Relaxed structures: amorphous SiO2/HfO2 with an oxide layer of 75% Lu and 25% Nd

Each slab has the added oxide between SiO2 below and HfO2 above. Learned potentials melted, quenched and relaxed it. DFT then relaxed only its middle, for up to 12 steps.

A slab (Hf24Lu6Nd2O108Si24), relaxed in r2SCAN:
164
Lattice="10.5 0 0 0 10.5 0 0 0 30" pbc="T T F"
O 4.485 0.013 5.217
O 4.401 7.62 5.28
O 4.502 2.638 5.763
Si 3.951 9.093 5.816
O 2.312 8.982 5.857
O 3.802 5.15 5.959
Si 5.057 1.201 6.214
O 6.688 1.162 6.379
O 2.048 3.235 6.591
Si 3.596 3.694 6.608
Si 4.222 6.594 6.56
O 0.42 6.954 6.994
Si 1.615 8.083 7.066
O 10.227 4.294 7.217
O 8.996 0.065 7.266
O 5.656 6.439 7.303
O 4.698 9.013 7.28
O 8.428 6.353 7.492
O 2.917 7.122 7.475
Si 7.608 0.792 7.695
O 4.47 0.941 7.731
Si 0.862 3.185 7.692
Si 9.959 5.845 7.733
O 0.477 1.61 7.874
O 0.916 9.347 7.867
Si 10.395 0.1 8.128
O 4.059 3.789 8.155
Si 6.963 6.134 8.195
Si 5.059 10.08 8.427
O 6.933 4.547 8.485
O 8.03 2.126 8.566
O 6.671 10.283 8.594
O 1.39 3.783 9.118
O 10.25 5.802 9.335
Si 7.319 3.293 9.436
Si 4.553 3.712 9.677
O 6.781 6.775 9.749
O 9.944 10.407 9.686
O 5.839 2.736 9.841
O 4.559 9.555 9.832
Si 1.062 5.024 10.089
O 4.935 5.146 10.294
O 2.141 6.121 10.397
O 3.34 3.19 10.591
O 8.213 3.755 10.676
O 9.08 8.085 10.92
Si 9.804 9.486 11.04
Lu 8.812 6.018 11.129
Si 5.822 6.213 11.091
O 1.902 1.138 11.432
O 0.282 4.543 11.445
O 0.901 9.05 11.431
Si 4.712 9.986 11.402
O 4.535 1.085 11.498
Si 3.256 2.033 11.676
O 3.25 9.401 11.892
O 4.659 6.903 12.079
Lu 2.401 7.263 12.141
Si 1.848 10.19 12.148
O 6.969 5.875 12.154
O 5.894 9.473 12.276
O 9.414 10.464 12.277
Nd 8.575 2.281 12.72
O 3.235 2.664 13.136
Si 0.407 4.881 13.102
O 9.599 5.91 13.161
O 1.733 5.7 13.368
O 6.705 1.452 13.69
O 1.551 10.221 13.696
O 0.101 3.498 13.841
Si 4.732 7.024 13.827
O 3.438 7.959 14.043
O 7.658 3.924 14.345
O 6.176 7.548 14.285
Lu 6.051 9.913 14.402
O 4.461 5.579 14.483
Lu 10.022 9.931 14.451
O 9.336 1.442 14.674
Si 3.522 2.216 14.666
Nd 7.898 6.074 14.665
O 3.846 0.664 14.837
O 8.111 9.322 15.139
O 4.757 3.135 15.25
O 0.68 8.037 15.226
Hf 6.659 2.541 15.381
O 2.328 3.003 15.493
Lu 2.594 9.52 15.634
Hf 0.193 2.437 15.783
Hf 3.492 4.816 16.053
O 4.743 8.892 16.122
O 0.706 0.311 16.157
O 6.483 0.717 16.193
O 9.801 4.004 16.598
O 1.724 5.69 16.625
Si 0.904 7.18 16.575
Hf 7.896 10.107 17.003
O 5.027 6.274 17.087
O 9.94 6.659 17.18
Si 5.396 7.906 17.195
O 9.133 1.352 17.264
O 6.993 3.466 17.313
O 1.911 8.121 17.449
O 7.034 8.178 17.375
O 1.065 2.551 17.826
O 3.96 3.852 17.753
O 9.447 9.223 18.039
O 2.399 0.261 18.084
Hf 0.256 4.611 18.234
Hf 0.333 0.41 18.34
Hf 5.761 4.576 18.55
O 4.769 1.244 18.565
O 4.805 8.48 18.653
O 7.291 0.439 18.848
Hf 3.035 2.127 18.819
Hf 8.111 2.311 18.777
Hf 8.774 7.445 18.778
O 6.967 6.228 19.088
Lu 2.707 9.048 19.288
O 9.469 3.661 19.467
O 10.183 6.191 19.597
O 1.573 4.185 19.829
Hf 5.646 0.118 19.941
O 9.608 1.202 19.881
O 6.543 3.223 19.888
O 4.401 5.414 19.901
O 0.751 9.472 19.878
Hf 5.317 7.173 20.217
O 1.615 1.532 20.323
O 3.931 2.843 20.567
O 3.778 0.033 20.73
O 9.06 8.125 20.729
O 6.46 8.854 20.673
Hf 0.164 2.814 21.026
O 3.615 7.92 21.069
Hf 2.88 4.598 21.325
Hf 10.242 9.933 21.6
Hf 10.344 6.45 21.664
O 6.41 0.853 21.797
Hf 5.557 3.004 21.78
O 6.335 6.552 21.796
O 1.865 6.224 21.942
Hf 2.769 1.133 22.177
O 9.959 4.557 22.223
O 9.917 1.389 22.32
O 2.017 3.061 22.349
Hf 7.631 8.176 22.258
O 7.439 3.264 22.515
O 4.651 4.685 22.451
O 1.483 10.188 22.48
O 0.397 8.099 22.728
Hf 2.488 8.257 22.732
O 8.573 9.855 22.876
O 4.485 1.875 23.001
O 8.695 6.598 22.964
Hf 8.207 1.514 23.435
O 3.605 9.989 23.432
Hf 5.525 10.44 23.414
Hf 5.292 6.398 23.474
Hf 8.331 4.64 23.649
O 6.09 8.468 23.584
O 3.538 7.129 23.976
O 6.677 5.399 24.448
O 6.765 0.821 24.605
O 8.929 2.985 24.554

A slab (Hf24Lu6Nd2O108Si24), relaxed in r2SCAN:
164
Lattice="10.5 0 0 0 10.5 0 0 0 29" pbc="T T F"
O 0.985 2.749 5.193
O 1.237 5.369 5.319
O 4.037 5.784 5.39
O 2.299 7.861 5.544
O 2.121 0.061 5.566
O 10.129 0.573 5.567
O 9.185 4.072 5.775
Si 1.067 1.28 5.902
Si 0.334 4.105 5.89
O 6.572 4.59 5.878
Si 2.515 6.272 5.867
O 6.233 7.219 5.938
O 8.583 8.67 5.872
O 7.373 2.01 5.955
Si 5.492 5.781 6.204
Si 7.741 3.559 6.406
Si 1.964 9.177 6.441
O 6.373 9.893 6.411
Si 9.562 9.841 6.48
Si 7.108 8.425 6.571
Si 7.122 0.737 6.97
O 0.416 9.106 6.992
O 8.574 0.166 7.497
O 1.441 1.63 7.471
O 0.587 4.054 7.49
O 2.531 6.176 7.485
O 5.068 5.57 7.765
O 2.905 9.26 7.768
O 3.155 3.699 8.035
O 7.752 3.458 8.062
O 7.347 8.009 8.13
O 6.284 1.317 8.226
Si 1.657 3.068 8.207
Si 3.575 5.255 8.319
Si 6.769 2.64 9.064
Si 2.914 9.362 9.394
O 9.482 8.165 9.496
O 5.51 3.477 9.596
Si 7.937 7.626 9.57
O 1.236 3.101 9.772
O 4.347 8.624 9.82
O 3.745 5.372 9.947
O 1.617 8.528 9.941
O 2.952 0.268 10.134
O 7.791 6.221 10.287
O 7.547 2.171 10.427
O 7.041 8.686 10.434
Si 0.199 8.099 10.537
O 5.704 0.304 10.708
Si 4.631 4.221 10.745
Si 5.561 9.159 10.717
O 3.456 3.093 11.144
O 0.311 6.607 11.127
Si 1.798 3.23 11.271
Si 6.893 1.159 11.515
O 10.245 9.038 11.831
Lu 3.803 0.943 11.915
O 8.119 0.295 12.108
O 1.389 1.924 12.122
O 1.384 4.524 12.12
O 5.469 4.581 12.05
O 5.244 8.942 12.318
Nd 7.553 5.633 12.506
O 5.919 1.792 12.62
Si 0.731 5.956 12.552
Si 8.934 9.53 12.698
O 7.856 8.307 12.882
O 2.345 0.024 13.413
O 9.867 5.795 13.445
O 1.8 6.865 13.354
Si 6.291 8.414 13.482
Si 1.835 1.574 13.71
O 3.252 2.381 13.731
O 6.024 6.865 13.738
O 9.665 9.832 14.091
Lu 1.116 8.865 14.167
Lu 5.162 2.875 14.381
O 6.276 9.475 14.657
O 0.716 1.892 14.763
O 7.724 4.896 14.834
O 7.688 1.068 15.534
O 5.042 1.151 15.488
Nd 2.576 5.949 15.536
Hf 9.42 5.853 15.603
Si 6.332 0.234 15.72
O 0.477 7.333 15.678
Lu 9.772 0.727 15.772
O 4.503 4.317 15.799
Lu 6.125 6.142 15.844
O 4.302 7.356 15.822
O 0.608 4.564 15.904
O 7.993 7.308 16.04
O 1.16 9.843 16.043
O 6.249 9.937 17.188
O 9.194 4.794 17.492
Hf 0.677 8.591 17.505
O 9.377 9.889 17.475
O 9.636 2.143 17.604
Hf 0.833 3.591 17.614
O 6.231 4.713 17.649
O 2.618 4.816 17.612
Lu 4.343 8.47 17.644
O 2.521 2.298 17.668
O 2.393 7.496 17.697
O 6.072 2.226 17.821
Hf 4.318 3.548 17.842
O 6.108 7.326 17.806
O 9.598 7.377 17.909
Hf 7.849 8.476 17.892
Hf 7.79 3.421 18.135
O 4.155 10.269 18.85
O 0.988 10.136 18.918
Hf 5.98 0.73 19.149
Hf 9.584 0.719 19.176
Hf 2.515 0.99 19.235
O 0.728 4.799 19.22
Hf 2.506 6.121 19.247
Hf 6.054 5.968 19.312
Hf 9.554 5.968 19.309
O 7.701 10.081 19.323
O 4.329 4.835 19.384
O 7.806 4.76 19.639
O 0.735 2.068 19.701
O 7.911 2.076 19.661
O 4.282 2.16 19.685
O 4.26 7.349 19.651
O 7.797 7.343 19.681
O 0.807 7.29 19.757
O 6.045 0.939 21.349
O 9.546 0.938 21.345
O 6.043 6.192 21.349
O 2.536 0.935 21.351
O 2.534 6.187 21.353
O 9.54 6.191 21.355
O 6.041 3.463 21.541
O 9.539 3.466 21.543
O 2.548 8.712 21.548
O 6.048 8.715 21.54
O 9.551 8.713 21.548
O 2.538 3.459 21.551
Hf 0.787 2.345 21.834
Hf 4.291 2.348 21.836
Hf 7.793 2.347 21.83
Hf 0.797 7.596 21.841
Hf 4.297 7.599 21.835
Hf 7.797 7.598 21.835
Hf 2.539 4.931 22.936
Hf 6.042 4.933 22.93
Hf 9.54 4.931 22.936
Hf 2.549 10.181 22.936
Hf 6.05 10.181 22.931
Hf 9.55 10.184 22.932
O 0.792 0.97 23.306
O 4.294 0.972 23.305
O 7.801 0.972 23.3
O 0.791 6.22 23.313
O 4.29 6.223 23.302
O 7.788 6.224 23.308
O 0.785 3.779 23.363
O 4.293 3.783 23.361
O 7.789 3.782 23.359
O 0.802 9.028 23.368
O 4.304 9.031 23.363
O 7.797 9.031 23.361

A slab (Hf24Lu6Nd2O108Si24), relaxed in r2SCAN:
164
Lattice="10.5 0 0 0 10.5 0 0 0 29" pbc="T T F"
O 5.09 1.649 5.325
O 2.459 2.173 5.34
O 3.092 10.142 5.307
O 7.808 2.2 5.59
O 2.63 7.328 5.614
Si 3.602 1.123 5.81
O 10.441 2.784 5.905
O 6.095 4.151 5.851
Si 6.279 2.517 6.041
O 2.141 4.635 5.998
O 9.418 0.23 6.068
O 0.182 6.115 6.06
Si 1.507 3.139 6.237
Si 3.26 8.761 6.157
Si 9.194 1.832 6.366
Si 1.749 6.162 6.39
O 4.846 8.746 6.381
O 8.343 5.433 6.497
O 9.32 8.074 6.624
Si 6.777 5.261 6.842
O 6.265 6.781 6.797
O 7.219 9.412 6.92
Si 9.443 6.507 6.996
Si 8.832 9.543 7.021
Si 6.088 8.315 7.287
O 3.617 1.126 7.441
O 6.202 2.205 7.64
O 2.619 8.9 7.635
O 1.699 2.822 7.832
O 8.988 1.961 7.991
O 1.749 6.509 7.998
O 6.53 4.688 8.341
Si 3.077 2.262 8.468
O 9.324 9.931 8.519
O 4.138 3.494 8.568
O 9.465 6.393 8.627
Si 5.746 3.326 8.718
Si 2.61 7.685 8.71
O 5.972 8.357 8.92
O 3.969 6.852 9.023
Si 9.007 0.891 9.204
O 7.556 0.598 9.796
O 2.764 1.625 9.884
O 1.693 8.202 9.941
Si 5.07 7.611 9.991
Si 9.513 5.713 10.115
O 6.202 2.811 10.16
O 9.887 1.608 10.362
O 10.324 4.295 10.355
O 7.996 5.387 10.62
O 5.254 0.475 10.809
Si 6.598 1.373 10.813
O 4.19 8.615 10.936
O 5.811 6.71 11.123
O 10.116 6.892 11.05
Si 10.288 2.9 11.275
Si 0.859 7.93 11.325
Si 2.688 1.801 11.476
Si 6.922 5.614 11.793
Si 4.41 10.034 11.776
O 1.273 2.476 11.853
O 3.845 2.79 12.01
O 0.334 9.323 12.016
O 3.005 0.31 12.074
O 7.246 1.528 12.242
O 5.844 4.455 12.172
O 1.803 7.179 12.353
O 9.368 3.222 12.573
Nd 3.819 6.794 12.92
Si 4.833 3.524 13.055
O 5.144 9.562 13.104
O 7.622 6.01 13.171
Si 0.081 9.768 13.585
O 9.761 0.668 13.731
O 3.941 4.65 13.842
Hf 8.053 1.856 14.035
Lu 9.5 4.88 14
O 5.534 2.564 14.106
O 9.803 8.53 14.277
O 1.442 10.117 14.482
O 0.937 3.829 14.67
O 4.61 7.635 14.782
O 7.753 3.893 14.862
O 2.157 6.589 14.94
Hf 5.965 9.148 14.914
O 6.945 0.457 14.969
Lu 0.868 1.735 15.339
O 7.242 7.664 15.332
Lu 6.327 5.734 15.362
Hf 2.54 4.715 15.45
Lu 2.539 8.541 15.636
O 9.394 2.296 15.71
O 9.367 5.8 15.883
Lu 5.143 1.554 15.977
Hf 9.296 7.762 16.018
O 3.22 2.71 16.076
O 4.64 9.945 16.2
O 4.324 5.524 16.364
O 0.609 8.5 16.827
Hf 8.415 3.554 16.948
O 6.741 2.372 17.1
O 6.997 5.107 17.282
O 8.203 8.758 17.363
O 1.187 1.554 17.505
O 1.899 4.927 17.502
O 3.001 8.236 17.726
Hf 3.543 6.188 18.051
Lu 3.089 2.745 18.238
O 4.784 1.267 18.414
O 9.605 4.326 18.354
O 8.817 1.859 18.489
Hf 1.159 8.567 18.785
O 4.352 4.472 18.865
O 5.109 7.064 18.854
Hf 6.771 1.648 18.975
O 10.1 7.172 18.985
Hf 0.108 1.412 19.119
Hf 0.581 5.193 19.123
Hf 6.233 5.318 19.124
Nd 4.523 9.412 19.072
Hf 8.531 8.532 19.205
O 10.108 9.951 19.195
O 1.516 3.287 19.637
O 2.057 6.758 19.589
O 2.263 10.182 19.595
O 7.125 10.202 19.608
O 7.042 3.475 19.685
O 7.485 6.851 19.723
O 0.646 1.605 21.279
O 5.895 1.6 21.29
O 0.641 5.101 21.279
O 5.891 5.095 21.292
O 0.643 8.602 21.28
O 5.892 8.591 21.292
O 3.175 1.6 21.474
O 8.423 1.598 21.484
O 3.171 5.104 21.477
O 8.418 5.095 21.492
O 3.172 8.602 21.476
O 8.421 8.597 21.487
Hf 7.306 3.345 21.779
Hf 2.057 3.351 21.758
Hf 7.306 6.846 21.779
Hf 2.056 6.852 21.76
Hf 7.31 10.347 21.774
Hf 2.058 10.352 21.76
Hf 4.641 1.598 22.871
Hf 9.899 1.599 22.869
Hf 4.639 5.099 22.873
Hf 9.898 5.096 22.871
Hf 4.64 8.598 22.873
Hf 9.896 8.598 22.87
O 0.694 3.351 23.236
O 0.692 6.849 23.237
O 5.936 10.348 23.242
O 0.692 10.354 23.235
O 5.936 3.345 23.251
O 8.751 3.345 23.304
O 3.494 3.351 23.287
O 5.937 6.844 23.251
O 8.752 6.849 23.3
O 3.494 6.852 23.292
O 8.75 10.35 23.301
O 3.493 10.35 23.295

A slab (Hf24Lu6Nd2O108Si24), relaxed in r2SCAN:
164
Lattice="10.5 0 0 0 10.5 0 0 0 29" pbc="T T F"
O 4.387 8.602 5.155
O 2.157 7.042 5.295
O 7.006 9.18 5.321
O 1.742 9.541 5.373
O 4.971 0.527 5.566
O 9.665 8.575 5.583
Si 2.89 8.423 5.731
Si 5.517 9.542 5.872
O 5.868 2.868 6.01
O 2.182 4.626 6.035
O 10.315 5.756 5.975
O 10.125 0.453 6.103
O 7.888 6.806 6.079
O 8.047 4.34 6.18
Si 8.16 8.385 6.154
Si 0.329 9.527 6.193
O 3.144 2.26 6.318
Si 1.388 6 6.273
Si 4.702 1.822 6.477
O 0.4 2.81 6.494
Si 8.85 5.644 6.644
Si 1.938 3.24 6.798
Si 7.188 3.207 6.902
Si 9.874 1.693 7.075
O 8.286 2.009 7.057
O 3.113 8.473 7.348
O 5.635 9.435 7.485
O 8.072 8.752 7.748
O 0.643 9.047 7.731
O 1.496 6.551 7.804
O 4.987 1.571 8.069
O 8.966 5.626 8.267
Si 1.843 8.073 8.272
O 1.97 3.516 8.383
O 6.578 3.609 8.371
O 10.328 1.296 8.56
Si 6.776 9.222 8.612
Si 5.475 2.68 9.156
O 7.212 10.481 9.539
O 9.531 3.572 9.625
O 6.469 7.986 9.628
Si 9.03 5.133 9.797
Si 10.406 2.222 9.909
O 4.121 3.246 9.87
Si 2.523 3.447 9.863
O 1.894 8.141 9.853
O 1.471 2.342 10.428
O 7.66 5.684 10.437
O 6.209 2.113 10.475
O 5.014 5.965 10.566
O 2.262 4.809 10.675
Si 6.42 6.727 10.682
O 10.218 5.718 10.764
Si 6.603 0.562 10.926
O 9.718 1.634 11.232
Si 1.902 8.268 11.455
O 5.338 10.358 11.494
Si 1.021 5.291 11.598
O 3.364 8.594 11.956
O 0.812 9.312 11.987
O 1.647 6.724 12.125
O 7.581 0.909 12.206
O 7.851 3.483 12.34
Lu 4.088 6.52 12.329
O 6.355 7.215 12.285
Si 8.661 2.136 12.355
O 0.78 4.051 12.664
Nd 5.639 3.013 12.787
O 1.302 1.185 13.127
O 4.199 4.582 13.229
Lu 4.695 9.92 13.43
Si 0.827 10.122 13.402
Si 0.675 2.635 13.524
O 4.206 1.458 13.711
O 9.569 2.282 13.763
O 9.756 10.185 13.806
O 6.878 9.654 14.044
O 4.369 7.842 14.246
O 6.436 5.246 14.423
Lu 6.539 7.421 14.451
O 1.845 9.423 14.477
Si 8.396 9.737 14.594
O 2.731 5.796 14.723
O 8.636 8.125 14.776
O 1.201 2.95 15.015
Hf 4.488 4.915 15.227
O 0.701 6.917 15.306
O 5.615 3.146 15.441
Hf 2.655 7.741 15.529
O 9.497 4.946 15.588
Lu 3.95 1.8 15.748
Hf 1.272 4.927 15.891
O 4.845 10.397 15.888
O 8.519 0.08 15.991
Hf 7.509 4.466 15.953
Hf 9.439 6.995 16.188
O 4.906 6.592 16.347
Lu 9.875 1.99 16.362
O 7.469 6.492 16.42
O 3.254 3.888 16.572
O 8.051 2.757 16.912
O 2.159 6.368 17.194
O 3.236 8.694 17.266
O 0.468 3.683 17.374
O 9.896 8.552 17.394
O 6.685 8.742 17.502
O 6.568 4.663 17.792
Hf 4.856 9.977 17.788
O 3.436 1.002 18.004
Hf 6 6.741 17.95
Hf 8.256 9.976 17.989
O 10.046 0.774 18.108
O 9.525 6.057 18.203
O 6.702 0.798 18.369
Hf 6.962 2.837 18.744
Lu 3.442 3.982 18.794
Hf 2.962 7.319 18.84
O 4.375 5.881 18.884
Hf 10.451 4.477 19.121
Hf 10.309 7.66 19.151
O 4.803 8.374 19.236
Nd 1.523 0.712 19.31
O 5.148 3.09 19.535
O 1.268 6.12 19.515
O 1.52 8.751 19.533
O 1.557 3.179 19.622
O 8.7 3.421 19.571
O 8.639 8.682 19.597
O 6.81 4.748 21.236
O 3.308 4.752 21.237
O 10.308 4.751 21.235
O 3.315 9.997 21.232
O 6.809 10 21.234
O 10.316 10.002 21.231
O 3.311 2.224 21.422
O 6.807 2.223 21.427
O 10.309 2.226 21.429
O 3.309 7.472 21.433
O 6.813 7.47 21.424
O 10.305 7.474 21.43
Hf 1.56 3.341 21.715
Hf 5.058 3.343 21.717
Hf 8.557 3.341 21.718
Hf 1.558 8.588 21.715
Hf 5.062 8.589 21.716
Hf 8.559 8.591 21.715
Hf 3.312 0.753 22.814
Hf 6.808 0.755 22.818
Hf 10.31 0.753 22.816
Hf 3.306 6.002 22.822
Hf 6.809 6.004 22.819
Hf 10.304 6.003 22.821
O 1.563 1.899 23.239
O 5.057 1.904 23.245
O 8.557 1.903 23.244
O 1.556 4.707 23.191
O 5.056 4.71 23.192
O 8.557 4.711 23.191
O 1.553 7.149 23.245
O 5.062 7.152 23.243
O 1.563 9.957 23.186
O 5.063 9.96 23.188
O 8.563 9.963 23.183
O 8.555 7.155 23.25

A slab (Hf24Lu6Nd2O108Si24), relaxed in r2SCAN:
164
Lattice="10.5 0 0 0 10.5 0 0 0 29" pbc="T T F"
O 1.002 2.716 5.221
O 2.278 7.878 5.242
O 2.104 0.169 5.283
O 9.487 4.816 5.338
O 1.642 5.239 5.349
O 3.65 2.209 5.486
O 10.461 9.365 5.545
Si 2.14 1.703 5.835
Si 0.465 4.179 5.763
Si 1.547 9.244 5.824
O 4.192 6.049 5.928
Si 2.596 6.413 5.947
O 9.032 7.354 5.928
O 7.857 9.764 5.891
O 6.905 5.936 5.986
O 5.622 3.816 6.085
Si 8.516 5.862 6.199
O 6.033 1.217 6.258
Si 4.952 2.414 6.433
Si 9.152 8.893 6.357
Si 5.515 5.344 6.601
Si 6.982 0.121 6.96
O 0.287 3.91 7.353
O 1.738 9.137 7.428
O 2.01 1.713 7.471
O 2.138 6.531 7.502
O 8.753 5.523 7.763
O 6.092 9.52 7.79
O 8.085 0.843 7.943
O 4.447 2.524 7.984
O 9.304 9.105 7.992
O 5.449 5.414 8.236
Si 2.284 7.912 8.325
O 3.814 0.083 8.351
Si 3.244 1.565 8.514
Si 9.769 4.477 8.453
O 3.886 8.082 8.573
Si 4.805 9.402 8.761
Si 8.544 10.081 9.062
O 8.973 3.367 9.296
O 0.143 5.387 9.452
Si 5.702 5.339 9.835
O 1.577 7.918 9.752
O 2.927 2.238 9.949
O 7.702 8.905 9.885
O 9.127 0.439 10.288
O 5.949 6.869 10.286
O 5.252 9.407 10.331
O 4.424 4.514 10.405
O 7.057 4.642 10.536
Si 8.391 3.735 10.761
Si 6.46 8.358 10.772
Si 3.244 3.52 10.938
Si 0.5 5.199 10.998
O 1.863 4.368 11.132
Si 1.452 7.926 11.36
O 9.69 4.388 11.613
O 8.112 2.464 11.658
O 0.546 6.624 11.728
Si 8.498 0.865 11.761
O 0.69 9.269 11.778
O 2.9 7.774 12.077
O 7.165 0.169 12.214
O 3.641 2.92 12.368
O 6.576 8.145 12.365
O 1.906 0.985 12.547
O 9.841 0.839 12.703
Si 0.71 10.451 12.904
O 4.567 5.933 13.164
Lu 6.59 6.216 13.311
Si 3.391 6.971 13.447
Si 2.752 2.061 13.474
Nd 5.304 10.138 13.46
Lu 9.681 3.32 13.858
O 8.119 4.841 13.879
O 1.656 3.058 14.193
O 2.117 6.328 14.181
O 3.827 1.199 14.302
O 8.321 1.991 14.441
O 0.867 9.815 14.353
O 3.898 8.194 14.48
O 6.494 10.179 15.319
O 6.564 6.762 15.367
Lu 2.016 8.65 15.629
Lu 1.791 4.78 15.651
O 10 3.952 15.944
O 9.329 6.936 15.941
Hf 7.558 1.291 16.001
Lu 7.922 5.043 15.976
O 6.585 3.226 16.233
Lu 7.792 8.469 16.157
O 8.954 10.227 16.39
O 3.734 4.572 16.592
O 1.73 6.825 16.621
Nd 4.597 6.835 16.892
O 3.443 8.991 17.326
Hf 5.021 3.332 17.56
Hf 10.402 6.85 17.593
O 0.796 8.921 17.605
O 6.229 1.305 17.75
O 3.731 1.603 17.703
O 8.783 1.864 17.665
O 6.158 8.721 17.695
O 1.02 4.894 17.821
O 6.082 5.213 17.778
O 0.83 1.679 17.868
Hf 10.056 0.03 18.059
Hf 10.085 3.434 18.137
O 8.92 5.315 18.093
Hf 4.766 10.372 18.1
O 8.829 8.132 18.227
O 3.397 6.858 19.061
O 3.418 3.564 19.223
Hf 2.194 8.648 19.177
Hf 2.322 1.732 19.258
Hf 7.484 1.676 19.337
Hf 7.319 5.032 19.335
Hf 2.295 5.197 19.366
Hf 7.335 8.708 19.363
O 3.371 10.345 19.545
O 8.594 10.457 19.451
O 6.087 3.326 19.612
O 8.639 3.363 19.629
O 0.845 6.95 19.673
O 0.894 3.366 19.818
O 6.549 6.883 19.833
O 0.868 10.342 19.764
O 6.046 10.361 19.799
O 2.05 1.64 21.434
O 7.297 1.636 21.422
O 2.054 5.137 21.441
O 7.3 5.143 21.425
O 2.051 8.633 21.434
O 7.299 8.634 21.429
O 4.771 1.628 21.622
O 10.026 1.638 21.624
O 4.776 5.131 21.631
O 10.027 5.135 21.628
O 4.774 8.629 21.628
O 10.025 8.636 21.622
Hf 0.644 3.386 21.922
Hf 5.887 3.38 21.906
Hf 0.645 6.886 21.919
Hf 5.893 6.881 21.916
Hf 0.642 10.385 21.914
Hf 5.888 10.381 21.911
Hf 3.307 1.627 23.019
Hf 8.554 1.635 23.008
Hf 3.309 5.128 23.024
Hf 8.554 5.135 23.011
Hf 3.306 8.627 23.019
Hf 8.557 8.635 23.011
O 2.015 3.38 23.397
O 4.458 3.375 23.441
O 7.262 3.387 23.373
O 9.702 3.384 23.443
O 2.014 6.887 23.396
O 4.458 6.877 23.446
O 7.264 6.886 23.39
O 9.704 6.887 23.437
O 2.015 10.384 23.385
O 4.457 10.377 23.444
O 7.263 10.391 23.38
O 9.704 10.385 23.437

A slab (Hf24Lu6Nd2O108Si24), relaxed in r2SCAN:
164
Lattice="10.5 0 0 0 10.5 0 0 0 29" pbc="T T F"
O 3.56 4.599 5.144
O 1.228 3.155 5.347
O 6.222 5.467 5.398
O 5.62 2.829 5.47
O 1.014 5.761 5.497
O 0.452 0.403 5.741
Si 5.069 4.354 5.79
Si 2.032 4.522 5.796
O 8.871 6.285 5.812
O 6.392 0.08 5.855
O 6.923 8.059 5.919
O 0.21 8.219 6.002
Si 7.275 6.494 6.153
Si 0.953 1.858 6.308
Si 10.4 6.647 6.298
Si 6.131 1.59 6.422
Si 7.186 9.444 6.734
Si 10.399 9.663 6.674
O 8.786 9.761 6.845
O 2.431 1.623 6.917
O 7.603 1.926 6.981
O 10.278 2.245 7.362
O 4.848 4.446 7.397
O 2.263 4.556 7.408
O 5.017 1.381 7.576
O 8.531 4.134 7.737
O 7.056 6.276 7.745
Si 8.781 2.547 7.869
O 0.083 6.417 7.908
Si 3.51 1.493 8.11
O 0.661 9.747 8.12
O 6.623 9.384 8.269
Si 3.548 4.322 8.366
Si 7.683 5.137 8.675
O 3.064 0.186 8.919
O 3.448 2.837 9.014
O 8.719 2.11 9.408
O 6.6 4.169 9.367
O 3.779 5.486 9.445
Si 1.48 10.436 9.361
Si 10.16 6.409 9.47
O 5.204 7.432 9.479
Si 6.054 8.734 9.616
O 8.744 5.666 9.762
O 9.746 7.932 9.758
O 0.758 1.33 9.881
Si 9.707 1.376 10.447
O 0.811 5.82 10.441
O 9.23 10.337 10.459
O 1.231 9.408 10.599
Si 4.438 6.381 10.739
Si 10.133 9.056 10.821
Si 6.116 3.968 10.89
O 6.303 9.317 11.071
O 4.932 2.984 11.168
O 5.761 5.529 11.335
O 3.207 5.691 11.706
O 7.416 3.655 11.827
O 4.467 7.694 11.797
O 9.465 2.025 11.901
Si 1.602 5.723 11.883
O 9.697 8.61 12.278
Si 5.641 8.537 12.507
Lu 3.677 3.592 12.723
O 1.431 4.346 12.718
Si 8.207 2.585 12.802
O 1.189 7.017 12.769
O 9.327 6.062 13.209
O 6.798 7.665 13.221
Si 10.177 7.413 13.256
Lu 7.157 5.459 13.474
O 5.012 9.561 13.609
O 7.396 1.526 13.68
O 3.599 1.861 13.799
O 8.699 3.626 13.945
O 5.384 4.173 13.908
Lu 0.114 4.426 14.477
O 10.14 8.126 14.7
Lu 5.518 2.263 14.924
O 0.503 2.381 14.998
O 2.984 8.398 14.995
Si 4.398 9.155 15.128
Lu 2.379 1.556 15.517
O 7.58 5.957 15.489
Nd 7.709 8.274 15.574
Lu 8.941 2.025 15.691
O 1.016 5.919 15.697
O 5.503 8.276 15.868
O 4.134 0.037 16.036
Hf 1.262 8.033 15.964
O 3.934 2.997 16.144
O 8.084 0.019 16.22
O 7.077 3.07 16.293
O 1.101 10.119 16.321
O 9.676 4.11 16.622
Nd 4.016 5.046 16.984
Hf 7.743 4.811 17.119
O 2.434 6.951 17.533
O 10.457 7.759 17.486
Hf 0.493 5.503 17.676
O 2.336 1.474 17.837
O 9.461 1.513 17.826
O 2.102 4.253 17.802
O 6.052 5.869 17.836
O 5.908 0.931 18.081
Hf 7.825 0.033 18.172
Hf 4 0.106 18.192
Hf 0.631 0.152 18.193
O 9.059 5.901 18.236
O 7.41 8.543 18.165
O 4.546 8.811 18.813
O 2.175 9.609 18.936
O 7.565 3.65 18.985
O 4.317 3.666 19.017
O 9.555 9.679 19.041
Hf 5.948 7.324 19.177
Hf 2.317 2.926 19.292
Hf 9.342 7.646 19.274
Hf 5.89 2.525 19.407
O 0.393 3.992 19.411
Hf 2.617 7.711 19.359
Hf 9.376 2.769 19.463
O 0.733 6.785 19.774
O 4.098 1.272 19.874
O 7.717 1.266 19.906
O 0.667 1.464 19.858
O 4.157 6.498 19.87
O 7.648 6.75 20.017
O 2.407 2.552 21.521
O 5.909 2.555 21.518
O 9.401 2.558 21.522
O 2.423 7.801 21.514
O 5.916 7.804 21.514
O 9.409 7.806 21.52
O 2.412 0.026 21.71
O 5.915 0.029 21.709
O 9.414 0.028 21.712
O 2.415 5.274 21.713
O 5.915 5.276 21.716
O 9.415 5.28 21.724
Hf 0.662 1.142 22.003
Hf 4.163 1.143 21.998
Hf 7.663 1.147 22.001
Hf 0.667 6.389 22.003
Hf 4.167 6.392 22
Hf 7.663 6.395 22.006
Hf 2.413 3.806 23.106
Hf 5.912 3.806 23.106
Hf 9.411 3.807 23.11
Hf 2.417 9.054 23.099
Hf 5.916 9.057 23.098
Hf 9.414 9.058 23.104
O 0.657 2.51 23.477
O 4.162 2.512 23.473
O 7.656 2.514 23.479
O 0.667 4.952 23.536
O 4.161 4.955 23.532
O 7.662 4.957 23.536
O 0.672 7.76 23.47
O 4.17 7.763 23.472
O 7.66 7.765 23.478
O 0.665 10.201 23.529
O 4.164 10.205 23.524
O 7.666 10.207 23.526
